Relaxed structures: amorphous Sn58In36Al6 oxide

A learned potential made each cell by melting and quenching, and DFT then relaxed it at 0 K.

A cell of the glass, with its volume free (Al2In12O63Sn21), relaxed in r2SCAN+rVV10:
98
Lattice="10.7154 0 0 0 10.7154 0 0 0 10.7154" pbc="T T T"
O 8.321 0.916 0
Sn 8.65 6.729 0.026
O 10.521 7.421 0.175
O 9.555 4.915 0.286
Sn 5.347 4.868 0.412
O 7.067 3.645 0.532
O 10.663 10.224 0.469
O 6.89 6.172 0.878
O 4.467 6.702 1.22
O 5.665 9.353 1.228
In 8.695 9.83 1.169
Al 2.852 7.299 1.254
O 5.523 1.309 1.412
O 1.771 5.959 1.621
O 10.233 2.18 1.723
Sn 4.019 10.511 1.709
In 8.728 3.729 1.827
Sn 6.051 7.63 2.044
O 2.653 8.868 2.124
O 4.749 4.296 2.165
O 8.167 7.863 2.219
O 2.804 1.411 2.397
O 8.113 0.213 2.742
O 1.638 3.741 2.997
Sn 6.454 1.237 3.235
Sn 0.935 1.76 3.166
Sn 3.593 3.216 3.223
O 9.677 5.127 3.267
O 7.64 2.922 3.396
Sn 1.003 5.645 3.447
O 0.073 7.508 3.361
O 0.383 10.515 3.47
O 4.938 10.414 3.641
Sn 1.57 8.874 3.934
O 2.587 6.983 4.034
Sn 8.915 7.121 4.046
O 5.536 7.453 3.993
O 4.981 2.2 4.193
In 9.172 0.423 4.519
O 10.265 2.289 4.472
O 7.609 5.767 4.815
O 8.284 8.912 4.816
O 2.447 2.204 4.931
O 3.596 4.578 4.871
In 8.822 3.829 4.964
O 6.981 0.406 5.077
O 2.706 10.118 5.138
Sn 4.135 6.452 5.265
In 6.066 9.122 5.271
O 0.745 5.147 5.405
Sn 3.977 0.921 5.53
O 0.825 8.412 5.762
Sn 2.093 3.851 6.108
O 8.369 2.09 6.155
O 9.396 6.957 6.201
O 10.269 0.022 6.298
O 4.63 7.886 6.502
O 5.06 2.329 6.694
O 5.717 5.316 6.755
In 9.19 8.99 6.808
O 5.237 10.453 6.783
Sn 7.599 6.085 6.894
In 1.45 10.065 6.888
Sn 6.744 1.272 6.985
O 8.822 4.475 6.996
O 2.7 6.255 7.028
In 0.609 6.693 7.026
O 0.788 2.918 7.229
O 7.222 8.088 7.295
O 2.884 0.866 7.477
In 9.88 1.713 7.478
O 3.15 3.813 7.815
O 8.005 10.568 7.842
Sn 5.131 3.873 8.067
O 10.627 8.495 8.271
Sn 3.77 7.234 8.428
O 2.462 8.96 8.372
O 6.856 2.739 8.484
O 0.224 5.389 8.649
Al 9.361 4.526 8.716
In 2.081 2.33 8.829
O 0.537 0.701 8.918
Sn 6.808 9.29 8.893
In 3.95 10.407 8.875
O 8.14 5.88 8.954
O 9.471 2.835 9.212
O 4.806 5.634 9.28
O 5.015 8.541 9.256
O 5.871 0.335 9.354
O 4.768 3.129 10.01
Sn 0.919 8.897 9.962
O 2.39 7.308 10.211
O 8.009 8.614 10.289
Sn 6.543 1.927 10.403
O 1.246 3.077 10.522
Sn 10.345 1.548 10.552
In 0.912 5.256 10.597
O 2.963 10.555 10.682

A cell of the glass, with its volume free (Al2In14O66Sn21), relaxed in r2SCAN+rVV10:
103
Lattice="11.0298 0 0 0 11.0298 0 0 0 11.0298" pbc="T T T"
In 5.102 4.621 0.102
O 1.232 5.735 0.094
Sn 1.227 10.2 0.123
O 2.386 0.791 0.154
In 10.402 6.837 0.217
O 2.761 8.826 0.248
Sn 9.132 9.785 0.16
O 9.63 4.943 0.495
O 8.485 2.083 0.569
O 3.809 6.19 0.636
Sn 6.617 1.064 0.749
Sn 4.606 9.341 0.946
O 5.93 7.817 1.097
O 8.856 7.983 1.23
O 7.588 10.439 1.24
O 10.689 10.913 1.25
O 4.793 0.222 1.387
Sn 10.246 1.979 1.608
O 3.54 3.66 1.578
Sn 8.308 4.986 1.892
Sn 2.374 5.527 1.85
In 2.934 1.468 1.963
O 6.337 5.091 2.212
O 6.344 2.106 2.444
O 0.988 2.353 2.408
O 1.311 7.213 2.386
O 9.042 3.424 2.844
O 4.279 8.758 2.925
In 5.559 6.993 3.035
Al 8.715 8.036 3.01
O 9.318 0.921 3.135
O 1.913 10.662 3.144
In 4.933 3.606 3.201
O 1.099 4.82 3.189
O 9.051 6.271 3.257
O 3.969 5.578 3.512
In 2.286 8.563 3.549
O 10.174 8.703 3.679
Sn 7.798 2.092 3.781
O 7.112 8.258 3.766
In 10.754 10.651 3.877
O 3.292 2.155 3.98
Sn 1.378 3.206 4.328
In 10.952 6.264 4.281
O 7.061 0.267 4.806
O 6.238 3.181 4.753
O 0.727 1.415 4.914
In 5.774 9.427 4.926
O 2.01 6.879 5.102
Sn 2.382 0.296 5.169
Al 3.469 5.859 5.217
O 4.313 10.923 5.162
O 10.922 4.215 5.336
O 4.79 7.481 5.256
O 1.627 9.435 5.389
O 8.703 2.286 5.544
O 2.637 4.223 5.639
In 5.355 1.586 5.713
O 10.167 10.626 5.976
O 10.522 7.048 6.199
Sn 8.417 0.462 6.372
Sn 9.68 3.596 6.696
O 4.357 5.569 6.745
Sn 1.245 7.919 6.729
O 8.33 5.004 6.858
O 1.892 0.608 7.092
O 5.487 9.301 7.132
O 6.695 1.109 7.328
O 4.373 2.503 7.25
Sn 4.953 7.379 7.379
O 8.034 9.82 7.377
O 9.805 1.589 7.694
Sn 3.236 4.154 7.686
In 9.083 7.989 7.716
O 2.894 7.967 7.847
Sn 0.087 10.894 7.841
O 10.987 8.894 7.938
O 7.047 7.011 8.121
O 1.947 5.517 8.553
Sn 6.418 10.346 8.625
O 10.027 3.95 8.689
O 2.07 2.889 8.78
Sn 8.182 5.216 8.839
Sn 5.782 2.399 8.872
In 2.844 0.996 9.001
O 7.632 3.243 8.955
O 4.818 0.622 9.098
O 4.72 4.149 9.131
O 1.498 10.484 9.224
O 9.558 6.613 9.26
O 4.794 6.895 9.338
O 9.87 0.01 9.646
Sn 9.158 1.965 9.666
O 7.99 8.894 9.747
O 7.28 0.757 9.785
In 0.756 4.146 9.799
In 2.767 7.033 9.874
O 5.438 9.326 10.09
Sn 6.542 7.553 10.214
O 7.058 5.598 10.584
O 10.886 2.458 10.736
O 10.932 8.752 10.8
O 5.676 2.615 10.924

A cell of the glass, with its volume free (Al3In13O66Sn21), relaxed in r2SCAN+rVV10:
103
Lattice="10.8992 0 0 0 10.8992 0 0 0 10.8992" pbc="T T T"
In 4.56 1.357 0.16
O 1.486 6.792 0.245
Sn 10.84 8.229 0.194
In 5.435 8.593 0.199
O 10.161 3.116 0.266
O 10.438 0.132 0.45
O 3.752 5.425 0.501
O 6.489 6.816 0.558
O 6 2.874 0.731
Sn 5.692 4.926 0.668
O 8.078 1.343 0.792
O 7.911 4.813 0.76
Sn 0.126 4.955 0.872
O 1.617 9.279 1.01
O 2.377 0.991 1.28
O 6.952 9.433 1.589
Sn 9.918 1.589 1.699
O 4.009 8.341 1.692
Sn 2.845 6.723 1.754
O 4.777 0.409 1.946
O 10.243 8.109 2.045
O 3.716 3.318 2.191
O 1.512 5.25 2.311
In 6.494 1.535 2.513
O 9.922 5.069 2.626
In 3.135 10.037 2.596
O 6.055 4.976 2.681
O 0.432 2.549 2.907
Sn 8.03 4.597 2.874
Sn 2.392 2.126 3.002
O 8.406 2.632 3.023
O 9.697 0.325 3.265
Al 6.87 9.325 3.342
O 3.69 6.262 3.479
Sn 10.375 9.276 3.583
Sn 4.483 4.285 3.793
O 6.483 0.017 4
O 1.263 9.979 3.973
In 0.52 4.679 4.117
O 6.254 7.803 4.094
O 8.451 8.965 4.087
O 5.611 2.653 4.151
O 3.099 0.75 4.287
O 2.508 3.583 4.541
O 3.648 9.132 4.504
O 7.974 5.358 4.713
O 10.436 7.527 4.746
In 9.511 1.767 4.812
Sn 4.53 7.412 5.009
Sn 8.334 7.287 5.185
In 5.088 0.96 5.295
O 10.212 3.63 5.461
Al 2.364 10.134 5.46
O 4.487 5.287 5.57
O 1.482 5.688 5.728
O 7.97 2.514 6.13
O 9.384 0.165 6.173
Sn 2.827 4.343 6.44
O 1.736 8.711 6.442
Sn 0.4 7.16 6.586
O 1.329 0.347 6.734
O 4.154 2.625 6.689
Sn 8.606 4.371 6.688
O 9.479 6.171 6.705
O 7.155 7.754 6.667
O 3.776 10.748 6.711
O 6.306 0.364 6.917
O 4.404 7.698 6.994
O 6.613 4.666 7.134
O 10.062 8.617 7.3
Sn 8.055 1.066 7.521
O 1.605 3.091 7.484
Sn 10.624 10.487 7.71
Sn 2.779 1.309 7.878
In 5.885 6.512 8.119
Sn 5.416 3.385 8.179
O 3.732 4.904 8.166
In 5.296 10.102 8.246
O 1.409 6.771 8.335
In 2.704 8.537 8.269
O 9.975 1.413 8.421
In 8.316 8.228 8.358
O 9.34 3.939 8.612
O 8.427 10.355 8.721
O 6.999 2.222 8.832
Sn 0.193 3.024 8.987
O 7.849 6.343 9.061
O 6.201 8.45 9.065
O 4.148 2.133 9.204
O 3.132 10.441 9.247
O 0.588 9.462 9.389
O 1.467 1.525 9.492
O 5.846 4.713 9.613
Sn 2.651 5.805 9.639
O 3.817 7.467 9.679
O 1.27 4.364 10.121
O 5.795 10.671 10.265
In 8.021 3.15 10.359
O 8.835 8.43 10.533
Sn 1.464 10.842 10.694
Al 8.152 6.572 10.766
In 7.95 10.347 10.84
O 9.938 6.313 10.867

A cell of the glass, with its volume free (Al2In14O66Sn21), relaxed in r2SCAN+rVV10:
103
Lattice="11.0431 0 0 0 11.0431 0 0 0 11.0431" pbc="T T T"
O 4.616 5.314 0.029
O 8.072 0.838 0.113
O 10.855 0.81 0.294
O 8.619 5.533 0.265
O 1.242 3.67 0.392
Sn 10.404 4.494 0.394
In 5.404 8.506 0.369
Sn 6.601 5.397 0.507
O 4.329 10.466 0.485
Sn 7.199 2.413 0.906
O 1.353 9.078 0.852
Sn 8.275 10.009 0.871
In 3.12 4.327 0.967
O 2.173 6.262 1.402
O 9.173 2.945 1.461
O 8.66 8.132 1.603
O 6.043 6.911 1.753
O 5.649 1.667 1.931
O 6.512 9.578 1.954
O 6.833 4.05 2.064
In 10.348 1.34 2.202
O 10.506 5.055 2.34
Sn 4.937 10.841 2.364
O 2.956 0.501 2.551
Sn 1.931 9.795 2.597
O 8.863 10.952 2.554
O 3.873 9.072 2.731
O 3.06 3.604 2.915
Sn 7.321 7.667 3.09
In 1.034 6.074 3.178
In 8.805 4.146 3.333
O 0.408 10.887 3.312
O 0.096 2.592 3.733
In 2.088 1.882 3.764
In 5.843 2.447 3.933
O 8.103 6.011 3.895
O 3.19 6.445 3.913
O 5.665 0.213 4.154
O 10.855 7.363 4.307
In 9.644 10.036 4.28
O 7.836 2.599 4.396
O 1.903 8.863 4.365
O 5.867 8.172 4.52
O 5.481 4.453 4.559
Sn 3.497 4.587 4.614
Sn 3.816 8.198 4.625
O 8.402 8.423 4.712
O 3.941 2.151 4.997
O 1.447 4.747 5.006
O 9.674 4.537 5.394
O 8.185 10.965 5.441
Sn 9.276 6.544 5.529
Sn 6.456 9.945 5.537
Al 0.792 8.136 5.661
O 1.562 1.676 5.838
Sn 0.166 3.303 5.76
O 4.339 9.688 5.938
O 10.903 9.649 5.971
In 7.968 1.789 6.381
Sn 3.882 0.782 6.546
In 5.901 4.997 6.532
O 3.648 5.092 6.514
O 2.402 7.65 6.488
O 10.118 1.808 6.562
O 7.481 6.353 6.617
O 0.036 6.789 6.732
O 5.908 0.568 6.796
Sn 0.46 0.275 6.852
Sn 1.836 5.752 7.228
O 2.336 10.668 7.216
O 6.613 3.165 7.257
O 6.975 9.293 7.404
O 1.083 3.899 7.598
O 4.943 7.404 7.988
In 3.332 8.855 8.036
O 3.816 2.024 8.126
O 8.104 0.942 8.336
Sn 7.005 7.489 8.258
O 5.253 4.971 8.547
O 10.798 0.13 8.674
O 8.879 7.423 8.676
Sn 6.571 10.795 8.724
O 4.535 10.366 8.805
Sn 5.442 3.078 8.959
O 2.583 5.994 9.118
O 1.486 8.746 9.298
In 1.533 2.899 9.5
Al 4.481 6.297 9.47
In 9.518 1.469 9.711
O 10.364 3.327 9.734
O 1.95 0.771 9.912
O 5.835 1.305 9.892
Sn 3.886 0.767 10.11
O 6.315 6.87 10.105
O 6.983 9.514 10.277
Sn 0.596 10.288 10.312
O 6.829 3.633 10.414
O 3.785 7.798 10.363
O 3.686 2.831 10.466
O 0.069 6.317 10.642
In 9.338 7.404 10.631
Sn 1.847 7.276 10.723
O 9.816 9.463 10.688

A cell of the glass, with its volume free (Al2In12O63Sn21), relaxed in r2SCAN+rVV10:
98
Lattice="10.8055 0 0 0 10.8055 0 0 0 10.8055" pbc="T T T"
In 3.462 3.585 0.021
Sn 0.534 9.338 0.273
Sn 3.554 0.307 0.39
O 6.944 1.832 0.517
Al 8.049 8.551 0.512
In 0.689 2.048 0.626
O 5.313 4.269 0.79
Sn 3.615 7.958 0.78
O 2.639 6.224 0.9
O 7.806 6.653 0.903
O 9.775 8.27 0.862
Sn 8.502 0.583 0.976
O 10.683 5.73 1.168
O 10.522 0.151 1.376
O 1.945 3.548 1.428
O 4.386 1.831 1.477
Sn 8.814 4.893 1.619
O 4.404 9.724 1.551
O 7.44 9.672 1.715
O 2.098 0.718 1.988
O 5.076 7.326 2.01
O 1.451 8.524 1.952
O 9.994 3.197 2.25
In 6.253 2.364 2.511
Sn 10.694 7.293 2.531
O 7.274 4.233 2.723
In 5.263 5.382 2.695
O 8.058 1.274 2.808
In 5.852 9.297 3.045
In 0.958 4.102 3.184
O 9.152 6.098 3.211
Sn 3.459 1.58 3.302
In 0.965 10.23 3.391
O 10.157 8.88 3.553
O 4.809 3.435 3.69
O 0.956 6.073 3.757
O 5.321 0.733 3.852
Sn 9.283 2.124 4.096
O 2.253 2.843 4.244
O 6.445 6.525 4.188
O 2.632 0.169 4.513
O 3.763 5.905 4.452
O 10.305 0.504 4.63
Al 8.076 6.151 4.561
O 4.698 8.685 4.747
O 7.186 9.841 4.769
O 10.458 3.49 4.866
O 1.769 8.503 4.941
In 9.155 9.467 5.211
O 7.68 2.109 5.373
Sn 1.983 6.551 5.413
In 3.713 3.755 5.574
Sn 5.133 6.915 5.618
O 8.824 7.382 5.592
Sn 6.342 0.562 5.748
Sn 3.223 9.579 5.782
O 8.119 5.013 5.923
O 1.951 4.721 6.192
O 5.269 2.177 6.557
In 0.759 2.966 6.555
In 6.805 3.626 6.672
O 5.084 5.009 6.676
O 3.375 7.23 6.838
O 4.752 10.494 6.847
O 0.552 7.035 6.901
O 2.649 2.229 6.968
Sn 9.562 6.118 6.952
O 9.893 9.51 7.15
O 5.901 7.453 7.43
O 2.283 9.914 7.493
O 10.29 4.386 7.567
O 7.33 10.719 7.574
O 10.102 1.77 7.754
Sn 0.799 8.743 7.981
Sn 3.944 1.333 8.117
Sn 4.338 6.202 8.413
Sn 9.201 0.096 8.473
O 7.611 2.962 8.476
In 5.809 9.296 8.549
O 9.076 6.605 8.761
Sn 9.557 3.292 9.071
O 6.019 5.192 9.136
O 4.727 2.836 9.238
O 2.881 5.066 9.263
O 0.171 10.178 9.314
O 4.733 0.077 9.497
O 0.892 7.587 9.681
O 4.358 7.752 9.677
Sn 7.452 6.342 9.776
O 6.982 8.243 9.911
O 0.412 3.897 10.046
O 2.475 1.666 10.11
Sn 6.438 3.333 10.122
O 8.431 10.17 10.199
O 9.6 1.759 10.386
Sn 1.222 5.715 10.392
O 8.287 4.376 10.491
O 2.491 9.5 10.603

A cell of the glass, with its volume free (Al2In14O66Sn21), relaxed in r2SCAN+rVV10:
103
Lattice="10.9331 0 0 0 10.9331 0 0 0 10.9331" pbc="T T T"
O 7.599 10.466 0.043
O 8.715 2.461 0.245
O 10.313 5.702 0.335
O 2.12 5.644 0.503
Sn 10.931 9.222 0.508
O 7.151 4.704 0.861
O 9.004 8.357 0.94
O 4.537 10.593 0.904
Sn 2.418 3.694 0.982
O 4.403 3.837 1.233
Sn 8.534 6.236 1.225
O 1.725 10.344 1.208
O 2.786 1.786 1.397
O 9.991 10.786 1.361
Sn 4.868 1.76 1.544
O 1.036 8.001 1.605
Sn 3.337 9.068 1.602
Sn 5.423 5.624 1.682
Sn 8.168 9.982 1.915
O 10.734 2.268 1.997
Sn 0.832 6.115 2.142
Sn 8.664 2.438 2.234
O 6.941 6.931 2.257
O 4.131 7.31 2.309
Sn 1.156 0.87 2.47
O 6.642 2.242 2.574
O 1.664 4.333 2.725
O 9.875 6.014 2.827
O 6.416 9.802 2.959
O 8.474 0.669 3.339
O 4.649 1.167 3.48
O 8.514 3.939 3.497
O 8.87 8.886 3.47
O 3 9.798 3.533
O 5.186 5.015 3.602
O 1.757 6.868 3.781
O 0.388 10.62 3.922
O 2.153 1.697 4
In 7.07 7.932 4.145
Sn 6.398 0.43 4.256
Al 9.497 5.175 4.441
In 3.786 6.532 4.353
Al 3.407 0.361 4.467
In 6.646 3.745 4.584
In 1.404 8.791 4.553
Sn 9.491 10.322 4.716
In 1.826 3.62 4.77
O 8.294 6.439 4.996
O 0.241 5.023 5.095
O 5.305 7.71 5.196
O 6.937 1.868 5.541
O 10.518 8.845 5.617
O 7.61 10.188 5.597
O 4.911 10.686 5.558
O 3.062 5.074 5.888
O 8.829 4.194 5.957
O 2.554 7.79 6.033
O 2.652 0.265 6.062
O 9.702 0.836 6.178
O 6.183 4.964 6.239
O 1.265 2.748 6.584
In 1.216 6.137 6.646
O 4.304 2.729 6.665
In 0.784 0.709 6.789
In 4.369 8.566 6.8
Sn 8.026 5.798 6.911
Sn 7.8 0.638 7.167
Sn 4.231 0.845 7.255
Sn 4.553 4.566 7.361
O 10.009 6.729 7.351
In 9.777 3.234 7.487
O 7.158 7.348 7.737
In 10.329 8.823 7.671
O 1.158 9.806 7.656
O 6.043 0.589 8.122
O 0.422 4.572 8.176
O 4.318 6.765 8.152
O 4.063 9.948 8.308
O 8.627 9.966 8.264
O 8.183 2.18 8.362
O 0.011 1.831 8.565
Sn 1.743 3.042 8.604
O 8.739 4.813 8.715
O 1.346 6.885 8.741
O 2.855 1.317 8.767
O 3.145 4.488 8.884
O 5.973 4.647 8.876
Sn 10.364 6.011 9.28
Sn 6.082 6.66 9.302
In 2.256 10.205 9.375
O 10.135 8.143 9.684
O 6.11 8.681 9.733
Sn 2.98 6.546 9.823
Sn 8.12 8.802 9.87
In 7.182 3.295 9.958
O 0.296 10.582 10.008
In 5.632 10.707 10.043
O 7.863 6.788 10.269
O 1.135 3.051 10.546
In 10.472 1.518 10.628
O 2.91 8.502 10.554
O 5.719 1.835 10.663
O 4.782 6.319 10.799
